Relaxed surfaces of Pt4SeS3 (P2)

Miller indices refer to the conventional cell with roughly a = 6.5 Å, b = 6.7 Å, c = 6.5 Å, beta = 90.0°. A slab's termination, or an adsorbate's site, needn't be the most stable one. Unless it was free, the lattice is the bulk crystal's, which may come from another functional.

A (110) slab (24 Pt, 18 S and 6 Se atoms), relaxed in r2SCAN with the first 18 atoms held:
48
Lattice="6.4916 0 0 0.0407 9.3841 0 0 0 27.9284" pbc="T T F"
Pt 4.828 4.837 11.436
Pt 1.705 4.48 11.801
Se 1.324 6.856 12.036
S 1.985 2.167 12.059
Pt 6.492 1.213 12.841
Pt 3.151 8.24 12.85
S 4.507 0.451 13.81
Se 5.209 5.12 13.807
Pt 3.246 2.391 13.995
Pt 6.512 7.127 14.038
S 1.989 4.339 14.158
S 1.319 9.057 14.167
Pt 6.492 3.554 15.135
Pt 3.382 5.961 15.175
S 4.503 2.593 15.939
S 5.214 7.295 15.966
Pt 4.787 0.239 16.127
Pt 1.705 9.266 16.492
Se 1.401 2.018 7.245
S 1.959 6.709 7.416
Pt 1.68 9.021 7.423
Pt 3.095 3.366 8.426
Pt 0.152 5.789 8.484
Se 5.147 0.288 8.953
Pt 6.433 2.328 9.221
S 4.51 5.045 9.157
Pt 3.321 7.02 9.316
S 1.269 4.162 9.501
S 2.054 8.934 9.594
Pt 3.402 1.187 10.446
Pt 6.514 8.225 10.468
S 5.23 2.495 11.222
S 4.553 7.208 11.262
S 1.979 6.949 16.739
Se 1.263 2.255 16.756
Pt 3.084 3.639 17.542
Pt 6.493 5.956 17.478
S 4.469 5.264 18.392
Se 5.226 0.573 18.53
Pt 3.219 7.165 18.687
Pt 0.043 2.545 18.827
S 2.008 9.125 18.813
S 1.293 4.521 18.858
Pt 3.313 1.488 19.593
Pt 6.467 8.257 19.588
S 4.975 2.808 20.61
Pt 4.778 5.061 20.558
S 4.6 7.381 20.608

A (100) slab (32 Pt, 24 S and 8 Se atoms), relaxed in r2SCAN:
64
Lattice="6.7017 0 0 0 12.9833 0 0 0 27.3576" pbc="T T F"
Pt 0.434 12.411 7.791
Se 5.286 0.972 7.912
Se 5.358 7.584 7.865
S 1.172 7.61 8.3
Pt 3.31 12.543 8.273
S 1.589 1.132 8.59
Pt 6.629 9.566 8.585
Pt 0.019 2.977 8.828
Pt 3.271 7.379 8.801
S 4.948 4.407 9.02
S 1.734 4.455 9.09
S 4.841 10.972 9.131
S 1.701 10.973 9.282
Pt 3.353 3.236 10.272
Pt 5.24 6.378 10.251
Pt 3.345 9.646 10.286
Pt 1.399 6.364 10.405
Pt 5.129 12.922 10.392
Pt 1.577 12.943 10.64
S 4.918 8.437 11.543
S 1.862 2.009 11.642
S 4.87 1.97 11.564
S 1.786 8.435 11.565
Pt 0.024 3.339 12.077
Pt 0.023 9.852 12.092
S 1.514 5.142 12.449
Se 5.16 5.168 12.389
Se 5.161 11.693 12.491
S 1.517 11.656 12.584
Pt 3.311 8.17 13.319
Pt 3.322 1.717 13.41
Pt 0.041 6.511 13.609
Pt 0.041 0.021 13.749
Pt 3.322 4.815 13.948
Pt 3.311 11.346 14.039
S 1.517 7.86 14.774
S 1.514 1.39 14.909
Se 5.161 7.823 14.866
Se 5.16 1.364 14.968
Pt 0.024 3.193 15.28
Pt 0.023 9.664 15.265
S 1.862 4.523 15.715
S 4.87 4.562 15.794
S 1.786 11.081 15.792
S 4.918 11.079 15.815
Pt 1.577 6.573 16.718
Pt 1.399 0.168 16.952
Pt 5.129 6.593 16.966
Pt 5.24 0.155 17.107
Pt 3.353 3.297 17.086
Pt 3.345 9.87 17.071
S 1.701 8.543 18.075
S 4.841 8.543 18.227
S 1.734 2.078 18.268
S 4.948 2.125 18.338
Pt 0.019 3.555 18.53
Pt 3.271 12.137 18.556
S 1.589 5.4 18.768
Pt 6.629 9.949 18.772
Pt 3.31 6.972 19.085
S 1.172 11.906 19.058
Se 5.286 5.56 19.446
Se 5.358 11.931 19.493
Pt 0.434 7.104 19.567

A (110) slab (48 Pt, 36 S and 12 Se atoms), relaxed in r2SCAN with the first 40 atoms held:
96
Lattice="9.3842 0 0 -0.0563 12.9832 0 0 0 28.2934" pbc="T T F"
Pt 4.83 1.685 11.436
Pt 4.802 8.176 11.436
Pt 4.459 4.806 11.801
Pt 4.431 11.298 11.801
Se 6.833 5.198 12.036
Se 6.805 11.689 12.036
S 2.148 4.516 12.059
S 2.12 11.008 12.059
Pt 1.213 0.005 12.841
Pt 8.226 3.377 12.85
Pt 1.185 6.497 12.841
Pt 8.198 9.868 12.85
Se 5.114 1.305 13.807
S 0.442 1.987 13.81
Se 5.086 7.797 13.807
S 0.414 8.479 13.81
Pt 7.127 0.011 14.038
Pt 2.377 3.256 13.995
Pt 7.099 6.502 14.038
Pt 2.349 9.748 13.995
S 4.319 4.522 14.158
S 9.035 5.212 14.167
S 4.291 11.013 14.158
S 9.007 11.704 14.167
Pt 3.554 0.015 15.135
Pt 3.526 6.507 15.135
Pt 5.948 3.136 15.175
Pt 5.919 9.627 15.175
S 2.585 2 15.939
S 2.556 8.492 15.939
S 7.289 1.309 15.966
S 7.261 7.801 15.966
Pt 0.232 1.706 16.127
Pt 0.204 8.197 16.127
Pt 9.245 4.827 16.492
Pt 9.217 11.319 16.492
Se 2.235 5.219 16.727
Se 2.207 11.71 16.727
S 6.934 4.537 16.75
S 6.906 11.028 16.75
Se 1.984 5.156 7.243
S 6.671 4.611 7.449
Pt 8.984 4.902 7.439
S 6.483 11.088 7.373
Se 1.316 11.276 7.765
Pt 3.341 3.472 8.43
Pt 5.534 12.802 8.428
Pt 5.759 6.435 8.489
Pt 3.131 9.828 8.597
Se 0.225 1.385 8.95
Se 0.226 7.834 8.998
S 5.006 2.019 9.141
Pt 2.301 6.597 9.233
S 5.012 8.591 9.152
Pt 7.029 9.791 9.184
Pt 2.196 0.028 9.294
Pt 6.981 3.214 9.321
S 4.149 5.283 9.51
S 8.977 10.964 9.549
S 3.992 11.718 9.532
S 8.889 4.487 9.602
Pt 1.155 3.116 10.446
Pt 8.169 12.982 10.43
Pt 8.169 6.51 10.471
Pt 1.08 9.526 10.581
S 2.485 1.303 11.225
S 7.169 8.507 11.204
S 7.195 1.951 11.251
S 2.461 7.745 11.263
Pt 5.904 0.017 17.399
Pt 3.633 3.415 17.548
Pt 5.939 6.511 17.497
Pt 3.565 9.867 17.546
S 5.265 2.035 18.355
S 5.221 8.524 18.417
Se 0.595 1.368 18.513
Se 0.545 7.744 18.523
Pt 7.162 3.268 18.721
Pt 7.131 9.82 18.744
Pt 2.528 0.03 18.764
S 9.102 4.535 18.826
Pt 2.522 6.432 18.82
S 4.339 11.682 18.814
S 4.507 5.206 18.864
S 9.117 11.035 18.861
Pt 1.549 3.284 19.563
Pt 8.209 6.574 19.583
Pt 1.442 9.636 19.615
Pt 8.449 0.087 19.767
Pt 6.14 11.974 20.095
Pt 5.133 1.518 20.523
S 2.839 1.551 20.566
S 2.778 7.978 20.619
Pt 5.027 8.231 20.589
S 7.419 1.898 20.68
S 7.349 8.43 20.653

A (011) slab (24 Pt, 18 S and 6 Se atoms), relaxed in r2SCAN with the first 19 atoms held:
48
Lattice="6.5689 0 0 -0.0402 9.3302 0 0 0 28.0275" pbc="T T F"
Pt 1.637 2.155 11.592
Pt 4.892 2.33 11.773
S 5.331 0.059 12.031
Se 4.492 4.719 11.999
Pt 6.529 5.755 12.799
Pt 3.489 8.13 12.845
S 1.198 1.824 13.854
Se 1.996 6.522 13.86
Pt 3.244 4.474 14.04
Pt 6.509 9.184 13.997
S 4.511 2.521 14.135
S 5.269 7.222 14.136
Pt 2.999 0.97 15.086
Pt 6.529 3.296 15.181
S 1.977 4.317 15.988
S 1.179 8.982 15.952
Pt 1.597 6.672 16.255
Pt 4.851 6.847 16.435
Se 4.452 9.236 16.662
Se 4.475 0.268 7.226
S 5.223 4.974 7.423
Pt 4.828 7.185 7.442
Pt 6.374 1.172 8.416
Pt 3.578 3.709 8.432
S 1.214 6.67 9.131
Se 1.99 2.002 9.183
Pt 0.038 4.67 9.289
Pt 3.181 9.272 9.346
S 5.334 2.767 9.495
S 4.454 7.39 9.608
Pt 2.976 5.785 10.419
Pt 6.531 8.074 10.546
S 1.218 4.462 11.279
S 1.977 9.129 11.32
S 5.314 4.586 16.716
Pt 6.521 0.99 17.415
Pt 3.525 3.333 17.517
Se 2.049 1.664 18.395
S 1.151 6.274 18.535
Pt 6.481 4.37 18.726
Pt 3.243 8.981 18.729
S 5.258 2.4 18.815
S 4.45 7.003 18.758
Pt 2.969 5.358 19.533
Pt -0.032 7.849 19.538
Pt 1.573 1.8 20.644
S 1.32 4.063 20.602
S 1.788 8.794 20.621

A (11-2) slab (32 Pt, 24 S and 8 Se atoms), relaxed in r2SCAN with the first 28 atoms held:
64
Lattice="9.3842 0 0 -0.216 11.3855 0 0 0 24.5299" pbc="T T F"
Pt 0.997 10.409 10.277
S 2.503 1.041 10.447
Pt 3.44 4.78 10.386
Pt 4.83 1.132 10.865
Pt 6.975 3.767 10.935
S 6.746 6.077 10.877
S 7.183 1.454 11.002
Pt 9.057 6.454 10.97
Pt 6.911 9.425 10.96
Se 2.047 6.482 11.425
Pt 1.162 2.727 11.504
Pt 3.338 8.523 11.585
Se 4.898 10.349 11.896
S 8.918 4.35 12.071
S 0.226 10.732 12.459
S 4.249 4.734 12.645
Pt 5.783 6.555 12.952
Pt 8.226 0.926 13.061
S 7.073 8.572 13.122
Pt 0.016 8.663 13.54
S 2.148 2.223 13.551
Pt 4.459 2.6 13.645
Pt 2.313 5.571 13.635
Pt 2.161 11.299 13.61
S 2.369 8.985 13.676
Se 6.833 2.628 14.1
Pt 5.732 10.258 14.179
Pt 8.124 4.669 14.26
S 0.227 7.031 7.198
S 4.362 1.111 7.432
S 7.051 4.917 7.798
Pt 5.833 2.881 7.864
Pt 8.101 8.462 8.013
Pt 2.248 7.566 8.198
S 1.963 9.919 8.173
Pt 2.389 1.832 8.345
Pt 0.034 5.006 8.256
S 2.419 5.221 8.301
Pt 4.267 10.345 8.415
Se 6.657 10.354 8.672
Pt 5.837 6.573 8.887
Pt 8.162 0.959 9.062
Se 0.331 2.783 9.193
S 4.149 8.192 9.361
S 5.021 3.218 9.889
S 8.873 8.605 10.105
Se 0.28 6.476 14.464
S 4.344 0.48 14.656
S 4.997 6.854 15.153
S 9.068 0.899 15.308
Pt 1.17 2.709 15.494
Pt 3.334 8.41 15.616
S 2.473 4.667 15.848
Pt 4.82 4.729 16.12
Pt 9.072 10.106 16.25
Pt 7.178 1.775 16.28
Pt 6.898 7.493 16.33
S 6.717 9.839 16.253
S 7.125 5.148 16.352
Pt 1.12 6.52 16.635
Pt 3.61 0.776 16.715
Se 2.095 10.106 16.844
Se 5.116 2.581 17.282
S 8.946 8.035 17.311

A (10-1) slab (48 Pt, 36 S and 12 Se atoms), relaxed in r2SCAN with the first 36 atoms held:
96
Lattice="9.2067 0 0 0 13.4034 0 0 0 28.1246" pbc="T T F"
Se 6.906 1.537 11.742
Se 6.906 8.239 11.742
S 6.889 5.174 11.751
S 6.889 11.876 11.751
Pt 4.549 1.725 12.259
Pt 4.549 5.003 12.259
Pt 4.549 8.426 12.259
Pt 4.549 11.705 12.259
Se 2.191 1.537 12.776
S 2.208 5.174 12.766
Se 2.191 8.239 12.776
S 2.208 11.876 12.766
Pt 7.909 6.68 13.317
Pt 7.909 13.382 13.317
Pt 0.857 3.398 13.552
Pt 0.857 10.099 13.552
S 5.065 4.869 14.534
S 5.065 11.57 14.534
S 5.052 1.848 14.552
S 8.593 1.848 14.598
Pt 6.823 3.354 14.575
S 8.581 4.869 14.615
Pt 2.219 6.643 14.575
S 5.052 8.55 14.552
S 8.593 8.55 14.598
Pt 6.823 10.055 14.575
S 8.581 11.57 14.615
Pt 2.219 13.345 14.575
Pt 3.582 3.398 15.597
Pt 3.582 10.099 15.597
Pt 5.736 6.68 15.832
Pt 5.736 13.382 15.832
Se 2.248 1.537 16.373
S 2.231 5.174 16.383
Se 2.248 8.239 16.373
S 2.231 11.876 16.383
Se 1.862 12.565 7.025
S 1.787 7.296 7.317
Pt 9.103 8.522 7.896
Pt 9.019 11.512 7.891
Pt 0.345 0.882 8.031
Se 7.153 1.468 8.021
Pt 0.084 5.729 7.976
Se 6.725 8.302 8.03
S 7.069 5.106 8.146
S 6.784 11.691 8.194
Pt 3.135 0.058 8.847
Pt 3.245 6.608 8.903
Pt 5.914 3.328 9.025
Pt 5.432 10.067 8.967
Pt 2.392 3.369 9.816
S 4.155 1.843 9.948
Pt 6.851 6.661 9.861
Pt 2.257 10.054 9.911
Pt 6.863 13.309 9.865
S 0.601 1.894 10.007
S 0.607 4.844 9.959
S 4.213 4.819 9.971
S 3.979 8.507 9.951
S 0.517 11.542 10.038
S 3.981 11.623 9.962
S 0.507 8.566 10.066
Pt 8.26 3.4 10.951
Pt 8.245 10.099 11.052
Pt 1.193 0.002 11.242
Pt 1.2 6.65 11.246
Pt 9.058 1.788 16.809
Pt 9.128 4.774 16.894
Pt 9.114 8.58 16.914
Pt 9.132 11.617 16.942
Se 6.724 1.557 17.394
S 6.784 5.172 17.428
Se 6.72 8.298 17.395
S 6.75 11.885 17.449
Pt 3.172 6.658 17.971
Pt 3.238 13.398 17.966
Pt 5.361 10.114 18.176
Pt 5.436 3.414 18.265
Pt 0.429 6.587 18.745
Pt 0.556 0.235 18.864
Pt 7.004 6.724 19.197
S 0.525 11.45 19.219
Pt 7.04 0.028 19.292
S 0.355 4.405 19.297
S 3.948 4.894 19.335
S 4.002 8.486 19.277
S 0.479 8.733 19.257
S 4.004 11.635 19.319
S 4.134 1.747 19.362
Pt 8.146 2.523 19.437
Pt 2.324 10.063 19.355
Pt 2.324 3.217 19.6
Pt 8.124 10.136 20.23
S 0.808 1.74 20.484
S 6.884 11.913 20.914
Se 6.848 8.224 21.022

A (111) slab (48 Pt, 36 S and 12 Se atoms), relaxed in r2SCAN with the first 34 atoms held:
96
Lattice="9.3303 0 0 -0.2404 16.1449 0 0 0 25.6028" pbc="T T F"
S 7.214 3.795 10.904
S 2.429 11.868 10.904
Pt 5.737 2.023 11.276
Se 4.334 7.566 11.3
Pt 6.724 8.014 11.34
Pt 0.952 10.096 11.276
Se 8.879 15.638 11.3
Pt 1.939 16.087 11.34
Se 2.52 4.46 11.382
Pt 0.918 6.27 11.42
Se 7.065 12.532 11.382
Pt 5.463 14.343 11.42
S 4.452 0.143 11.799
S 8.997 8.215 11.799
Pt 4.573 5.368 12.245
Pt 9.118 13.44 12.245
S 0.056 2.593 12.624
S 4.601 10.665 12.624
Pt 8.076 4.55 12.949
Pt 3.29 12.623 12.949
S 6.531 6.34 13.049
S 1.746 14.412 13.049
Pt 8.092 0.697 13.132
Pt 2.369 2.751 13.107
S 4.725 3.207 13.103
Pt 3.306 8.77 13.132
Pt 6.914 10.823 13.107
S -0.06 11.279 13.103
S 1.834 6.975 13.5
S 6.379 15.047 13.5
Pt 4.663 0.001 14.107
Pt 9.208 8.074 14.107
S 2.698 1.085 14.699
S 7.243 9.158 14.699
S 6.669 14.587 7.244
Se 8.859 10.368 7.344
Se 4.512 2.3 7.385
Se 6.911 7.142 7.427
Se 2.186 15.265 7.481
Pt 1.888 10.702 7.845
Pt 0.971 0.955 7.943
Pt 5.486 12.832 7.946
Pt 6.827 2.801 7.964
S 9.165 3.019 7.962
Pt 5.362 8.868 7.987
S 4.161 10.871 8.017
Pt 4.568 0.025 8.326
Pt 9.009 8.09 8.316
Pt 1.306 4.823 8.541
S 4.491 5.312 8.617
S 9.111 13.369 8.68
Pt 3.158 7.117 9.113
Pt 7.84 15.316 9.091
Pt 6.793 5.472 9.213
S 1.616 8.94 9.234
S 6.501 0.941 9.259
Pt 3.446 3.367 9.313
Pt 7.856 11.481 9.29
Pt 2.047 13.557 9.263
S 9.06 6.085 9.378
S 4.332 14.101 9.374
S 1.921 1.643 9.824
S 6.413 9.719 9.785
Pt 9.27 2.751 10.342
Pt 4.436 10.785 10.343
Pt 5.706 7.456 14.932
Se 9.205 4.809 15.144
Se 4.377 12.865 15.15
Pt 0.949 15.496 15.079
Se 7.366 1.783 15.221
Pt 5.71 3.58 15.246
Se 2.559 9.885 15.207
Pt 0.898 11.643 15.248
Pt 6.746 13.35 15.153
Pt 2.243 5.332 15.26
S 4.498 5.537 15.481
S 9 13.597 15.551
Pt 0.102 2.65 16.127
Pt 4.606 10.727 16.185
Pt 3.639 1.909 16.537
S 0.021 7.941 16.463
S 4.657 16.037 16.476
Pt 2.321 7.996 16.634
Pt 8.119 9.972 16.565
Pt 7.982 6.055 16.733
Pt 3.184 14.205 16.668
S 4.596 8.359 16.84
S 6.638 11.658 16.827
S 0.24 0.464 16.933
S 2.151 3.581 16.866
Pt 7.004 16.139 16.864
S 6.591 4.316 17.318
S 1.851 12.439 17.261
Pt 5.318 6.207 17.522
Pt -0.108 13.548 17.782
S 7.314 14.534 18.443
